Ba2TcH7 (Cm)

This crystal was derived from Ba2ReH7 (Cm; itself a constructed crystal) by replacing Re by Tc.

Method
Structure relaxed by PBEsol in our DFT code. Relaxed separately: the hybrid HSE06 (our DFT code) and the hybrid HISS+SOC (our DFT code).

Computing times, on virtual CPUs of a shared Intel Xeon server
Method | k-points | One run
PBEsol (our DFT code) | 5×5×6 | 96 s on 1 CPU
r2SCAN (our DFT code) | 5×5×6 | 45 s on 1 CPU
MS-B86bl (VASP) | 5×5×6 | not given
HSE06 (our DFT code) | 3×3×3 | 94 s on 1 CPU
HISS+SOC (our DFT code) | 3×3×3 | 3.3 min on 4 CPUs
PBEsol+DMFT (w2dynamics) | 8×8×8 | not given
One run is the wall time to compute the 10-atom cell from scratch, at fixed geometry with those k-points, plus any analysis of its bands, orbitals and charges, which differs between methods. Semilocal runs correct the energies, forces and stresses of HSE06 (our DFT code) and HISS+SOC (our DFT code) for a coarse k-mesh, and a single run's time leaves them out. DMFT's k-points and times are for primitive cells, which can have fewer atoms, and one run covers its bands and all the iterations of its loop.

The relaxed crystal lies within 0.1 Å of the higher symmetry Fmm2. In a test of crystals so near a higher symmetry, about one in twenty had stopped over 1 meV per atom short of its minimum. HISS is a doubly range-separated hybrid on PBE, with exact exchange only at middle range. The HSE06 k-mesh is coarse, which can put its gap about 0.05 eV off.

Structure
The crystal is monoclinic, Cm (No. 8), with a = 7.921 Å, b = 8.575 Å, c = 5.658 Å, β = 134.4°. Its sites are H 2a (0.786, 0, 0.701), 2a (0.246, 0, 0.076), 2a (0.575, 0, 0.286), 2a (0.674, 0, 0.925), 2a (0.278, 0, 0.502), 4b (0.000, 0.292, 0.499); Ba 4b (0.496, 0.250, 0.999); Tc 2a (0.501, 0, 0.499). Tc has 7 H at 1.67 to 1.78 Å.

Stability
At 0 K, PBEsol finds no imaginary vibration at the zone centre, though the machine-learned potential PET-OMat-S+D3(BJ) finds it unstable, with imaginary vibration in a supercell of 80 atoms (down to 58i cm⁻¹).

Properties
Property | Method and value
Band gap (eV) | PBEsol gives 1.44, HSE06 gives 2.66, HISS+SOC gives 3.17
Formation energy (eV/atom) | PBEsol gives −0.482, HSE06 gives −0.531
Volume per atom (Å³) | PBEsol gives 13.74, HSE06 gives 14.18, HISS+SOC gives 14.06
Bulk modulus (GPa) | PBEsol gives 38, HSE06 gives 38
Harmonic-mean electron mass (m_e) | HSE06 gives 0.924, HISS+SOC gives 0.834
Harmonic-mean hole mass (m_e) | PBEsol gives 4.10, HSE06 gives 4.29, HISS+SOC gives 4.59

In PBEsol the gap is indirect; the valence edge is mainly Tc d. In VASP, PBEsol gives a harmonic-mean hole mass of 3.65 m_e. Dynamical mean-field theory (PBEsol+DMFT in w2dynamics; U = 4.2 eV and J = 0.58 eV on Tc d) describes the paramagnet at 600 K. Such results depend on U and J, and a gap is typically 0.6 eV off. The paramagnet is an insulator, whose states are 90% Tc d just below the gap and 27% just above. It has a gap of about 1.6 eV and no large unscreened d moment.